Relaxed structures from a DFT study of interstitial H in amorphous InGaZnO4 of low density (5.53 g/cm³)

They can include metastable forms and reference structures, such as a clean host or a free molecule. Learned potentials proposed many of the starting structures, and made any amorphous part.

A periodic cell (24 Ga, 1 H, 24 In, 96 O and 24 Zn atoms, charge +1), relaxed in r2SCAN:
169
Lattice="13.1141 0 0 0 13.1141 0 0 0 13.1141" pbc="T T T"
O 5.475 3.242 0.111
Zn 6.575 7.441 0.109
O 11.472 9.391 0.188
In 9.573 6.29 0.445
Zn 0.324 9.744 0.538
O 11.883 0.397 0.575
O 11.618 6.071 0.55
O 7.726 1.819 0.653
O 1.962 2.356 0.703
Zn 1.964 4.254 0.939
O 3.978 8.122 0.865
O 6.053 12.301 0.915
O 8.183 4.776 0.997
O 3.771 5.037 0.962
Ga 4.719 9.853 1.132
O 6.501 9.257 1.15
In 7.665 11.028 1.16
O 2.225 12.479 1.235
Ga 2.576 1.064 1.835
Ga 4.352 6.589 1.76
O 6.189 6.464 1.878
O 9.692 0.626 1.992
O 4.44 1.245 1.99
Zn 4.614 3.326 2.032
In 10.726 9.105 2.179
O 9.461 10.708 2.162
Ga 11.523 0.77 2.346
Zn 12.386 5.942 2.325
O 9.365 7.513 2.255
O 1.127 9.926 2.282
Ga 8.257 1.699 2.456
O 0.869 4.719 2.533
O 12.36 7.853 2.637
O 4.154 10.831 2.61
Ga 2.338 11.265 2.631
Ga 7.506 4.717 2.84
O 11.756 2.535 2.859
In 5.387 12.662 2.948
In 7.304 7.837 3.05
O 8.859 3.282 3.198
O 6.064 3.703 3.236
O 1.62 1.335 3.34
O 3.278 6.619 3.289
O 6.925 11.246 3.28
Zn 0.487 2.856 3.39
O 7.084 0.822 3.536
O 3.292 3.733 3.603
Ga 0.23 9.056 3.608
O 12.261 12.86 3.63
Ga 2.21 5.189 3.776
Ga 10.565 3.51 3.858
O 11.264 5.24 3.917
O 7.981 6.015 4.004
Zn 9.826 6.576 3.964
O 5.439 8.322 3.976
Zn 8.739 11.035 3.985
O 11.673 9.924 4.131
O 1.925 11.622 4.38
O 8.051 9.198 4.517
Ga 4.333 7.109 4.731
In 6.007 10.125 4.792
Ga 11.476 11.659 4.765
In 0.896 0.249 4.986
In 4.817 3.608 5.038
O 0.532 8.399 5.248
Ga 6.789 1.05 5.31
O 4.889 11.87 5.267
O 9.762 11.947 5.295
O 4.986 1.572 5.422
O 0.276 2.252 5.437
O 1.51 5.527 5.447
O 5.097 5.628 5.539
O 10.581 3.325 5.709
O 10.314 7.308 5.712
Zn 11.794 8.529 5.875
Zn 3.032 11.598 5.923
O 3.26 7.833 5.978
O 7.294 2.644 6.102
Zn 8.749 8.486 6.15
O 12.605 12.14 6.161
In 11.295 5.361 6.348
Ga 1.459 7.23 6.332
Zn 1.291 3.751 6.35
O 7.251 12.854 6.541
Zn 3.561 1.288 6.736
O 3.098 3.209 6.743
O 2.099 0.094 6.868
O 5.9 9.75 6.861
In 11.987 2.036 6.973
In 8.985 3.008 7.183
O 7.501 7.311 7.194
O 12.67 6.647 7.307
Zn 4.18 8.875 7.273
In 9.106 12.246 7.339
O 12.715 3.982 7.447
In 5.83 6.013 7.425
O 8.786 10.014 7.475
In 5.575 11.889 7.481
O 10.116 1.298 7.606
O 11.887 9.483 7.553
O 3.533 10.701 7.611
Zn 6.149 2.111 7.676
O 9.623 4.946 7.667
Ga 12.452 11.255 7.749
O 5.478 3.991 7.997
O 1.587 8.039 8.004
O 4.935 0.709 8.218
Ga 8.637 6.324 8.322
In 7.113 9.296 8.546
O 10.835 11.704 8.51
O 4.752 7.403 8.611
O 12.598 1 8.688
Zn 0.147 5.327 8.712
Zn 12.873 8.145 8.671
In 3.532 3.694 8.783
Zn 10.271 9.569 8.782
O 7.62 2.632 8.904
O 2.14 5.204 9.045
O 0.724 11.321 8.985
O 9.548 7.629 9.142
In 1.396 0.398 9.179
Ga 2.586 10.794 9.156
O 7.13 5.672 9.27
Zn 2.864 7.491 9.252
O 6.366 11.134 9.285
O 8.641 13.047 9.424
In 10.78 0.39 9.656
O 2.718 2.008 9.686
Ga 6.581 4.002 9.836
O 2.997 12.303 10.085
Zn 4.56 0.445 10.164
O 6.998 8.309 10.33
O 2.349 9.375 10.271
Ga 8.04 1.577 10.415
Zn 5.694 6.911 10.36
O 12.23 8.792 10.394
O 4.828 4.014 10.53
O 9.307 9.805 10.527
O 0.069 5.872 10.634
Zn 7.534 11.927 10.604
H 10.434 5.978 10.709
Zn 0.464 10.091 10.729
Ga 1.85 5.538 10.875
Ga 8.78 8.019 10.864
O 6.524 0.624 11.093
O 3.158 6.826 11.076
O 9.757 1.559 11.207
O 0.78 0.785 11.295
O 7.631 3.389 11.28
O 10.258 6.608 11.418
O 11.371 12.308 11.385
In 2.318 2.088 11.776
O 2.473 4.236 12.005
In 12.298 7.29 11.99
In 10.41 10.579 12.005
O 3.866 0.67 12.084
O 5.693 6.126 12.098
In 2.884 8.568 12.207
Ga 4.519 4.683 12.288
O 0.778 11.192 12.327
Ga 12.919 12.792 12.338
Zn 2.858 12.023 12.387
O 8.692 11.812 12.52
O 8.397 7.766 12.678
O 0.934 8.149 12.746
O 3.821 10.383 12.716
In 9.786 0.51 12.976
In 5.688 0.989 13.085
Ga 7.339 3.534 13.052

A periodic cell (24 Ga, 1 H, 24 In, 96 O and 24 Zn atoms, charge +1), relaxed in HSE06:
169
Lattice="13.1141 0 0 0 13.1141 0 0 0 13.1141" pbc="T T T"
O 5.499 3.242 0.11
Zn 6.577 7.458 0.101
O 11.45 9.455 0.217
In 9.575 6.293 0.445
O 11.611 6.084 0.538
Zn 0.299 9.76 0.545
O 11.867 0.399 0.564
O 7.74 1.828 0.656
O 1.972 2.35 0.708
Zn 1.978 4.244 0.943
O 3.937 8.125 0.866
O 6.092 12.346 0.908
O 8.194 4.777 1.01
O 3.787 5.028 0.963
O 6.476 9.291 1.092
Ga 4.695 9.843 1.116
In 7.656 11.027 1.153
O 2.223 12.484 1.246
Ga 4.351 6.596 1.744
Ga 2.575 1.063 1.849
O 6.183 6.512 1.863
O 9.693 0.62 1.983
O 4.437 1.24 1.997
Zn 4.634 3.32 2.038
O 9.355 7.518 2.25
In 10.709 9.11 2.177
O 9.427 10.689 2.166
Ga 11.519 0.763 2.339
Zn 12.385 5.943 2.314
O 1.118 9.928 2.292
Ga 8.262 1.677 2.456
O 0.881 4.721 2.534
O 12.335 7.859 2.634
O 4.152 10.85 2.581
Ga 2.333 11.262 2.633
O 11.748 2.521 2.867
Ga 7.545 4.679 2.858
In 5.401 12.66 2.909
In 7.306 7.809 3.075
O 8.869 3.255 3.203
O 6.066 3.725 3.25
O 1.616 1.338 3.348
O 3.3 6.607 3.286
O 6.907 11.243 3.281
Zn 0.476 2.851 3.388
O 7.075 0.824 3.538
O 3.298 3.736 3.612
Ga 0.206 9.055 3.603
O 12.25 12.86 3.628
Ga 2.219 5.192 3.771
Ga 10.571 3.508 3.867
O 11.257 5.232 3.888
O 7.995 6.002 3.995
Zn 9.842 6.577 3.953
O 5.45 8.325 3.983
Zn 8.729 11.021 3.984
O 11.665 9.925 4.123
O 1.933 11.638 4.374
O 8.034 9.187 4.519
Ga 4.344 7.111 4.724
In 6.001 10.127 4.792
Ga 11.475 11.655 4.761
In 0.891 0.247 4.985
In 4.811 3.623 5.036
O 0.524 8.376 5.232
Ga 6.805 1.048 5.314
O 4.894 11.862 5.291
O 9.762 11.933 5.295
O 1.533 5.53 5.444
O 5.021 1.616 5.477
O 0.269 2.24 5.45
O 5.089 5.632 5.554
O 10.584 3.355 5.718
O 10.309 7.295 5.712
Zn 11.804 8.496 5.898
Zn 3.029 11.606 5.928
O 3.273 7.858 5.955
O 7.346 2.621 6.11
O 12.613 12.122 6.148
Zn 8.732 8.468 6.151
Ga 1.492 7.236 6.304
Zn 1.291 3.754 6.351
In 11.268 5.359 6.381
O 7.262 12.843 6.536
Zn 3.56 1.296 6.75
O 3.091 3.211 6.767
O 2.101 0.098 6.852
O 5.909 9.747 6.858
In 11.999 2.049 6.989
In 9 3.006 7.203
O 7.492 7.285 7.196
O 12.629 6.631 7.322
Zn 4.189 8.878 7.274
In 9.108 12.235 7.33
O 12.715 3.98 7.448
In 5.82 6.01 7.434
O 8.788 10.006 7.48
In 5.577 11.893 7.466
O 10.141 1.322 7.615
O 11.89 9.487 7.558
O 3.532 10.695 7.619
Zn 6.15 2.128 7.659
O 9.61 4.938 7.689
Ga 12.45 11.257 7.742
O 5.469 3.999 8.004
O 1.59 7.983 7.99
O 4.948 0.705 8.213
Ga 8.623 6.319 8.334
In 7.116 9.312 8.539
O 10.832 11.72 8.486
O 4.744 7.396 8.606
O 12.601 1.002 8.696
Zn 0.147 5.319 8.717
Zn 12.878 8.138 8.656
In 3.536 3.683 8.794
Zn 10.273 9.562 8.783
O 7.615 2.644 8.911
O 0.717 11.323 8.978
O 2.136 5.166 9.063
O 9.541 7.617 9.142
In 1.382 0.402 9.201
Ga 2.577 10.801 9.153
O 7.117 5.671 9.277
Zn 2.864 7.488 9.264
O 6.366 11.14 9.259
O 8.649 13.066 9.41
In 10.779 0.39 9.646
O 2.735 1.992 9.7
Ga 6.584 4.002 9.845
Zn 4.512 0.476 10.142
O 2.97 12.311 10.079
Zn 5.723 6.923 10.35
O 7.021 8.324 10.308
O 2.352 9.378 10.259
Ga 8.054 1.598 10.414
O 12.263 8.756 10.393
O 4.837 4.002 10.535
O 9.359 9.785 10.546
Zn 7.495 11.981 10.57
O 0.068 5.823 10.654
H 10.437 5.951 10.722
Zn 0.466 10.083 10.736
Ga 1.849 5.506 10.88
Ga 8.797 8.019 10.86
O 6.542 0.649 11.094
O 3.107 6.829 11.087
O 9.764 1.554 11.205
O 0.779 0.803 11.306
O 7.647 3.406 11.286
O 10.27 6.593 11.416
O 11.373 12.313 11.365
In 2.322 2.081 11.789
O 2.491 4.217 12.008
In 12.311 7.261 11.967
In 10.401 10.612 12.023
O 3.874 0.673 12.082
O 5.66 6.151 12.091
In 2.852 8.565 12.207
Ga 4.533 4.679 12.289
O 0.761 11.207 12.326
Ga 12.905 12.802 12.326
Zn 2.85 12.023 12.403
O 8.706 11.827 12.54
O 8.399 7.734 12.658
O 0.905 8.173 12.739
O 3.795 10.371 12.706
In 9.779 0.524 12.974
In 5.696 1.004 13.064
Ga 7.361 3.536 13.057

A periodic cell (24 Ga, 24 In, 96 O and 24 Zn atoms), relaxed in r2SCAN:
168
Lattice="13.1141 0 0 0 13.1141 0 0 0 13.1141" pbc="T T T"
O 5.455 3.244 0.101
Zn 6.554 7.44 0.112
O 11.458 9.489 0.239
In 9.555 6.376 0.349
O 11.615 6.035 0.528
Zn 0.292 9.724 0.536
O 11.922 0.395 0.569
O 7.694 1.828 0.655
O 1.969 2.335 0.687
Zn 1.948 4.228 0.929
O 3.892 8.11 0.903
O 6.063 12.292 0.92
O 8.166 4.814 0.958
O 3.743 5.034 0.953
O 6.435 9.25 1.222
Ga 4.666 9.834 1.16
In 7.65 10.983 1.154
O 2.211 12.467 1.233
Ga 2.581 1.049 1.826
Ga 4.33 6.574 1.769
O 6.161 6.457 1.882
O 9.707 0.639 1.956
O 4.443 1.231 1.988
Zn 4.616 3.316 2.016
In 10.705 9.112 2.185
O 9.429 10.709 2.191
Ga 11.535 0.765 2.332
Zn 12.361 5.926 2.285
O 9.363 7.511 2.251
O 1.146 9.89 2.257
Ga 8.262 1.696 2.435
O 0.868 4.703 2.531
O 12.354 7.848 2.609
O 4.131 10.84 2.625
Ga 2.317 11.261 2.632
Ga 7.503 4.729 2.794
O 11.763 2.525 2.859
In 5.396 12.654 2.941
In 7.298 7.84 3.035
O 8.863 3.287 3.162
O 6.072 3.695 3.213
O 1.629 1.324 3.335
O 3.275 6.6 3.308
O 6.904 11.234 3.306
Zn 0.49 2.844 3.393
O 7.11 0.807 3.53
O 3.302 3.717 3.593
Ga 0.235 9.032 3.585
O 12.273 12.847 3.609
Ga 10.56 3.503 3.841
Ga 2.209 5.165 3.775
O 11.267 5.228 3.913
Zn 9.822 6.562 3.934
O 7.973 6.01 3.982
O 5.436 8.298 3.996
Zn 8.718 11.033 4.004
O 11.69 9.924 4.12
O 1.906 11.59 4.387
O 8.048 9.183 4.523
Ga 4.337 7.081 4.75
In 6.007 10.097 4.816
Ga 11.481 11.66 4.754
In 0.908 0.239 4.983
In 4.836 3.582 5.021
O 0.545 8.369 5.221
Ga 6.807 1.029 5.304
O 4.885 11.832 5.309
O 9.769 11.961 5.279
O 4.999 1.542 5.395
O 0.287 2.24 5.43
O 1.522 5.503 5.449
O 5.103 5.596 5.549
O 10.576 3.305 5.693
O 10.325 7.3 5.676
Zn 11.797 8.526 5.837
Zn 3.027 11.558 5.932
O 3.269 7.811 5.999
O 7.301 2.625 6.101
Zn 8.76 8.457 6.15
O 12.593 12.172 6.155
In 11.294 5.355 6.319
Ga 1.461 7.212 6.33
Zn 1.308 3.732 6.354
O 7.26 12.838 6.541
Zn 3.589 1.257 6.731
O 3.116 3.18 6.73
O 2.116 0.075 6.853
O 5.93 9.703 6.885
In 11.99 2.023 6.96
In 8.991 3.006 7.187
O 7.534 7.267 7.197
O 12.671 6.636 7.277
Zn 4.214 8.835 7.301
In 9.123 12.232 7.332
O 12.717 3.971 7.42
In 5.876 5.978 7.423
O 8.815 10.027 7.438
O 11.909 9.502 7.491
In 5.595 11.842 7.493
O 10.121 1.292 7.602
O 9.632 4.945 7.643
O 3.543 10.66 7.618
Zn 6.166 2.069 7.678
Ga 12.477 11.259 7.737
O 5.497 3.954 7.999
O 1.582 8.012 8.008
O 4.948 0.672 8.216
Ga 8.689 6.32 8.376
O 10.86 11.7 8.51
O 4.756 7.338 8.616
Zn 12.855 8.153 8.623
In 7.198 9.258 8.557
O 12.609 1.003 8.683
Zn 0.125 5.313 8.692
In 3.542 3.678 8.77
Zn 10.307 9.584 8.785
O 7.632 2.596 8.9
O 2.144 5.186 9.02
O 0.749 11.329 8.958
O 9.515 7.733 9.081
In 1.409 0.377 9.171
Zn 2.871 7.442 9.243
Ga 2.574 10.772 9.152
O 7.159 5.634 9.268
O 6.409 11.096 9.287
O 8.659 13.019 9.419
In 10.793 0.391 9.648
O 2.697 2.008 9.666
Ga 6.586 3.971 9.828
O 3.025 12.275 10.082
Zn 4.629 0.351 10.176
O 7.04 8.259 10.329
O 12.139 8.83 10.304
O 2.378 9.341 10.256
Ga 8.03 1.528 10.414
Zn 5.733 6.882 10.352
O 4.824 4.024 10.518
O 9.229 9.881 10.504
O 0.071 5.84 10.588
Zn 7.65 11.803 10.596
Zn 0.499 9.914 10.82
Ga 1.839 5.502 10.852
Ga 8.834 8.023 10.919
O 6.524 0.57 11.086
O 3.135 6.791 11.088
O 9.75 1.542 11.199
O 0.793 0.761 11.283
O 7.595 3.334 11.278
O 11.347 12.322 11.408
O 10.157 6.765 11.466
In 2.337 2.061 11.758
In 12.16 7.202 11.861
O 2.462 4.209 11.993
In 10.407 10.553 11.977
O 3.875 0.641 12.085
O 5.669 6.131 12.105
In 2.864 8.532 12.207
Ga 4.501 4.682 12.278
O 0.795 11.177 12.313
Ga 12.933 12.764 12.324
Zn 2.846 11.997 12.37
O 0.821 8.244 12.514
O 8.695 11.791 12.532
O 3.798 10.352 12.725
O 8.315 7.963 12.77
In 9.834 0.469 12.949
Ga 7.328 3.543 13.046
In 5.703 0.974 13.074

A periodic cell (24 Ga, 1 H, 24 In, 96 O and 24 Zn atoms, charge -1), relaxed in r2SCAN:
169
Lattice="13.1141 0 0 0 13.1141 0 0 0 13.1141" pbc="T T T"
Ga 7.154 3.445 0.006
Zn 6.368 7.526 0.045
O 5.359 3.056 0.227
H 10.846 5.262 0.282
In 9.466 6.278 0.409
O 11.978 0.587 0.454
O 0.168 5.568 0.488
O 11.74 10.567 0.539
O 7.72 1.721 0.608
Zn 0.536 10.269 0.581
O 3.49 5.293 0.702
O 2.07 2.387 0.765
Zn 1.646 4.338 0.808
O 5.991 12.216 0.889
O 7.998 4.724 0.997
O 6.468 9.284 1.008
O 3.702 8.301 1.051
Ga 4.696 9.925 1.079
In 7.664 11.048 1.05
O 2.173 12.344 1.301
O 6.048 6.556 1.738
Ga 4.217 6.672 1.678
Ga 2.548 0.966 1.827
In 10.742 9.156 1.774
O 9.73 0.468 1.872
Zn 4.618 3.158 2.022
O 4.403 1.089 2.053
O 9.311 7.552 2.13
O 9.298 10.545 2.127
Ga 11.557 0.656 2.248
O 12.355 7.727 2.163
Zn 12.535 5.707 2.282
O 1.217 9.792 2.335
Ga 8.313 1.549 2.359
O 4.192 10.803 2.639
Ga 2.371 11.163 2.732
O 0.92 4.49 2.797
Ga 7.595 4.572 2.828
O 11.746 2.38 2.917
In 7.32 7.79 2.948
In 5.409 12.607 2.96
O 8.88 3.136 3.134
O 6.105 3.657 3.219
O 3.364 6.502 3.326
O 6.928 11.197 3.28
O 1.653 1.242 3.371
Zn 0.477 2.719 3.432
Ga 0.078 8.846 3.42
O 7.119 0.787 3.519
O 12.32 12.732 3.506
O 3.478 3.606 3.604
O 11.189 5.189 3.595
Ga 10.566 3.468 3.774
Ga 2.367 5.011 3.759
Zn 9.88 6.609 3.776
O 11.645 9.813 3.819
O 8.021 5.968 3.897
O 5.509 8.291 3.896
Zn 8.759 10.887 3.947
O 1.989 11.554 4.461
O 8.047 9.088 4.55
Ga 11.537 11.481 4.603
Ga 4.485 7.054 4.681
In 6.036 10.07 4.773
In 0.894 0.164 4.977
In 5.012 3.58 5.02
O 0.431 8.045 5.04
O 9.835 11.84 5.193
Ga 6.767 1.041 5.279
O 4.962 11.83 5.321
O 4.959 1.521 5.382
O 0.306 2.175 5.453
O 1.81 5.465 5.451
O 5.204 5.624 5.613
O 10.372 7.226 5.561
O 10.43 3.401 5.65
O 3.438 8.048 5.803
Ga 1.792 7.249 5.985
Zn 3.099 11.602 5.976
O 12.633 12.035 6.014
O 7.143 2.708 6.081
Zn 8.877 8.411 6.134
Zn 1.34 3.706 6.266
Zn 12.01 8.154 6.292
In 10.978 5.36 6.424
O 7.35 12.904 6.506
Zn 3.561 1.306 6.74
O 3.095 3.209 6.847
O 6.006 9.709 6.846
O 2.119 0.088 6.878
In 11.971 2.184 6.923
O 12.68 4.209 7.075
In 8.863 2.945 7.177
In 9.235 12.286 7.214
Zn 4.315 8.854 7.331
O 7.699 7.299 7.418
In 5.662 11.911 7.444
O 10.127 1.337 7.498
In 5.93 6.003 7.497
O 11.932 9.557 7.486
O 9.007 9.972 7.453
O 3.588 10.633 7.609
Ga 12.575 11.24 7.646
Zn 6.065 2.142 7.721
O 9.403 4.86 7.76
O 11.836 6.741 7.799
O 1.487 7.292 7.767
Zn 0.332 5.723 8.103
O 4.947 0.669 8.161
O 5.409 4.003 8.163
O 10.963 11.847 8.402
In 7.298 9.427 8.476
O 12.626 1.186 8.637
O 4.606 7.309 8.557
Ga 8.656 6.242 8.667
Zn 10.5 9.9 8.839
O 7.551 2.648 8.919
In 3.38 3.772 8.882
O 0.81 11.418 8.884
Ga 2.596 10.817 9.121
In 1.423 0.454 9.156
O 1.595 4.787 9.184
Zn 2.675 7.435 9.221
O 6.495 11.204 9.218
O 8.695 13.068 9.344
O 7.017 5.712 9.432
In 10.807 0.49 9.603
Zn 11.668 7.481 9.604
O 2.937 1.937 9.741
O 9.695 7.163 9.819
Ga 6.409 4.025 9.929
O 3.053 12.295 10.043
O 2.409 9.252 10.08
Zn 4.579 0.448 10.151
O 6.98 8.449 10.212
Zn 5.68 7.092 10.251
O 11.905 9.323 10.333
Ga 7.979 1.553 10.402
O 9.216 9.898 10.47
O 4.648 4.442 10.589
Zn 7.743 11.844 10.587
O 12.717 6.339 10.821
Zn 0.564 9.873 10.787
Ga 1.138 5.39 10.872
O 6.474 0.592 11.045
Ga 8.648 8.193 10.971
O 2.569 6.637 11.053
O 0.74 0.952 11.184
O 9.701 1.596 11.16
O 7.409 3.341 11.317
O 11.325 12.384 11.326
In 2.359 2.086 11.83
O 2.112 4.185 11.859
In 10.726 10.345 11.865
Ga 3.807 5.358 11.974
O 4.904 7.003 11.974
O 3.826 0.596 12.126
In 3.026 8.478 12.148
O 0.937 11.404 12.093
Ga 12.919 12.875 12.202
Zn 2.881 11.978 12.284
O 8.065 7.194 12.364
O 8.71 11.743 12.416
O 0.94 8.719 12.485
O 3.9 10.358 12.572
In 9.898 0.361 12.83
In 12.579 7.285 12.765
O 10.665 8.161 12.795
In 5.662 0.923 13.08

A periodic cell (24 Ga, 1 H, 24 In, 96 O and 24 Zn atoms, charge -1), relaxed in HSE06:
169
Lattice="13.1141 0 0 0 13.1141 0 0 0 13.1141" pbc="T T T"
Zn 6.375 7.562 0.035
O 5.418 3.013 0.238
H 10.831 5.269 0.222
O 11.941 0.59 0.445
In 9.467 6.298 0.402
O 0.2 5.572 0.47
O 11.721 10.561 0.539
O 7.791 1.72 0.585
Zn 0.519 10.277 0.595
O 3.531 5.28 0.695
O 2.084 2.373 0.769
Zn 1.677 4.331 0.81
O 6.431 9.338 0.927
O 6.052 12.278 0.887
O 8.019 4.724 0.98
O 3.69 8.28 1.043
In 7.664 11.039 1.017
Ga 4.664 9.905 1.068
O 2.156 12.35 1.312
O 6.07 6.605 1.736
Ga 4.24 6.664 1.669
Ga 2.542 0.961 1.848
In 10.741 9.143 1.767
O 9.724 0.434 1.88
Zn 4.649 3.109 2.026
O 4.387 1.071 2.084
O 9.312 7.536 2.141
O 9.267 10.496 2.102
Ga 11.543 0.647 2.243
O 12.359 7.724 2.167
Zn 12.563 5.693 2.261
O 1.213 9.797 2.349
Ga 8.321 1.526 2.356
O 4.189 10.819 2.607
Ga 2.367 11.169 2.734
O 0.957 4.478 2.79
Ga 7.652 4.548 2.807
O 11.735 2.362 2.925
In 5.43 12.596 2.917
In 7.344 7.743 3.003
O 8.899 3.109 3.127
O 6.145 3.664 3.184
O 3.402 6.477 3.32
O 6.922 11.19 3.284
O 1.648 1.253 3.387
Zn 0.458 2.717 3.429
Ga 0.073 8.844 3.423
O 7.102 0.798 3.516
O 11.186 5.167 3.515
O 12.316 12.732 3.497
O 3.531 3.607 3.626
Ga 10.573 3.467 3.783
Ga 2.399 4.991 3.759
Zn 9.915 6.589 3.783
O 11.642 9.817 3.8
O 8.051 5.931 3.898
O 5.533 8.291 3.917
Zn 8.764 10.862 3.924
O 2.003 11.579 4.455
O 8.051 9.074 4.56
Ga 11.538 11.481 4.589
Ga 4.496 7.052 4.678
In 6.046 10.077 4.777
In 0.889 0.168 4.978
In 5.103 3.607 4.978
O 0.431 8.047 5.044
O 9.836 11.821 5.183
Ga 6.782 1.044 5.28
O 4.976 11.833 5.343
O 1.802 5.456 5.429
O 4.998 1.592 5.47
O 0.278 2.173 5.462
O 5.228 5.627 5.614
O 10.384 7.194 5.583
O 10.431 3.446 5.657
O 3.436 8.022 5.797
Ga 1.791 7.232 5.973
Zn 3.103 11.626 5.981
O 12.638 12.022 5.995
O 7.193 2.715 6.059
Zn 8.877 8.389 6.145
Zn 1.314 3.711 6.271
Zn 12.027 8.14 6.322
In 10.961 5.36 6.498
O 7.362 12.907 6.501
Zn 3.537 1.339 6.768
O 5.998 9.707 6.839
O 2.113 0.096 6.862
In 11.974 2.193 6.944
O 3.019 3.204 6.934
O 12.664 4.209 7.109
In 8.869 2.949 7.187
In 9.241 12.288 7.193
Zn 4.301 8.862 7.314
O 7.681 7.271 7.415
In 5.668 11.929 7.436
O 10.135 1.355 7.483
In 5.9 6.004 7.512
O 11.926 9.566 7.487
O 9.001 9.963 7.458
O 3.571 10.629 7.613
Ga 12.568 11.245 7.63
Zn 6.042 2.169 7.68
O 9.397 4.847 7.811
O 11.841 6.742 7.832
O 1.495 7.267 7.752
Zn 0.334 5.717 8.134
O 4.949 0.67 8.163
O 5.38 4.013 8.168
O 10.955 11.861 8.376
In 7.287 9.44 8.455
O 4.591 7.317 8.553
O 12.613 1.19 8.654
Ga 8.625 6.237 8.682
Zn 10.498 9.917 8.842
O 7.528 2.653 8.901
In 3.354 3.765 8.921
O 0.8 11.438 8.862
Ga 2.572 10.818 9.113
In 1.401 0.455 9.178
O 1.595 4.808 9.232
Zn 2.656 7.433 9.229
O 6.498 11.211 9.193
O 8.7 13.082 9.32
O 6.989 5.712 9.437
In 10.797 0.484 9.599
Zn 11.648 7.467 9.645
O 2.914 1.928 9.761
O 9.672 7.166 9.814
Ga 6.394 4.022 9.922
O 3.024 12.29 10.044
Zn 4.552 0.447 10.136
O 2.381 9.256 10.078
Zn 5.672 7.118 10.245
O 6.986 8.457 10.177
O 11.893 9.328 10.342
Ga 7.981 1.564 10.375
O 9.224 9.904 10.492
O 4.64 4.425 10.6
Zn 7.735 11.872 10.571
Zn 0.552 9.869 10.807
Ga 1.132 5.389 10.92
O 12.715 6.339 10.851
O 6.487 0.593 11.026
Ga 8.639 8.208 10.957
O 9.697 1.591 11.142
O 2.563 6.643 11.078
O 0.737 0.952 11.202
O 7.408 3.339 11.299
O 11.312 12.387 11.314
In 2.355 2.074 11.844
O 2.125 4.174 11.869
In 10.728 10.357 11.867
Ga 3.814 5.37 11.969
O 4.906 7.009 11.967
O 3.836 0.595 12.119
O 0.909 11.414 12.103
In 2.999 8.476 12.155
Ga 12.892 12.883 12.2
Zn 2.861 11.983 12.278
O 8.078 7.23 12.365
O 8.706 11.766 12.411
O 0.928 8.721 12.501
O 3.856 10.349 12.576
In 9.865 0.385 12.83
In 12.582 7.284 12.785
O 10.685 8.156 12.819
In 5.688 0.925 13.032
Ga 7.202 3.428 13.106
